Relaxed crystal structures

Ca2AlSi3 (Fmmm), relaxed in r2SCAN:
{"group": "Fmmm", "cell": {"a": 8.224, "b": 8.735, "c": 14.188}, "sites": [["Ca", "8f", 0.25, 0.25, 0.25], ["Ca", "8h", 0, 0.2457, 0], ["Al", "8i", 0, 0, 0.3339], ["Si", "8i", 0, 0, 0.1644], ["Si", "16n", 0.2476, 0, 0.0823]]}

Li2AlSi3 (P-4m2), relaxed in r2SCAN:
{"group": "P-4m2", "cell": {"a": 4.266, "c": 5.519}, "sites": [["Li", "1b", 0.5, 0.5, 0], ["Li", "1d", 0, 0, 0.5], ["Al", "1a", 0, 0, 0], ["Si", "1c", 0.5, 0.5, 0.5], ["Si", "2g", 0, 0.5, 0.2666]]}

CaMg2Si3 (P6/mmm), relaxed in PBEsol:
{"group": "P6/mmm", "cell": {"a": 5.568, "c": 4.356}, "sites": [["Ca", "1a", 0, 0, 0], ["Mg", "2c", "1/3", "2/3", 0], ["Si", "3g", 0.5, 0, 0.5]]}

Mg2AlSi3 (P4/mmm), relaxed in r2SCAN:
{"group": "P4/mmm", "cell": {"a": 2.922, "c": 11.555}, "sites": [["Al", "1a", 0, 0, 0], ["Mg", "2g", 0, 0, 0.329], ["Si", "2h", 0.5, 0.5, 0.1547], ["Si", "1d", 0.5, 0.5, 0.5]]}

Mg2AlSi3 (P4/mmm), relaxed in PBEsol:
{"group": "P4/mmm", "cell": {"a": 2.905, "c": 11.64}, "sites": [["Al", "1a", 0, 0, 0], ["Mg", "2g", 0, 0, 0.33], ["Si", "2h", 0.5, 0.5, 0.1564], ["Si", "1d", 0.5, 0.5, 0.5]]}

Li2CaSi3 (P6/mmm), relaxed in PBEsol:
{"group": "P6/mmm", "cell": {"a": 5.178, "c": 4.157}, "sites": [["Ca", "1a", 0, 0, 0], ["Li", "2c", "1/3", "2/3", 0], ["Si", "3g", 0.5, 0, 0.5]]}

Li2BaSi3 (P6/mmm), relaxed in r2SCAN:
{"group": "P6/mmm", "cell": {"a": 5.43, "c": 4.353}, "sites": [["Ba", "1a", 0, 0, 0], ["Li", "2c", "1/3", "2/3", 0], ["Si", "3g", 0.5, 0, 0.5]]}

Li2CaSi3 (P2/c), relaxed in r2SCAN:
{"group": "P2/c", "cell": {"a": 5.688, "b": 5.634, "c": 7.733, "beta": 121.9}, "sites": [["Li", "4g", 0.4099, 0.1963, 0.059], ["Ca", "2e", 0, 0.3954, 0.25], ["Si", "2f", 0.5, 0.6362, 0.25], ["Si", "4g", 0.1332, 0.0932, 0.6728]]}
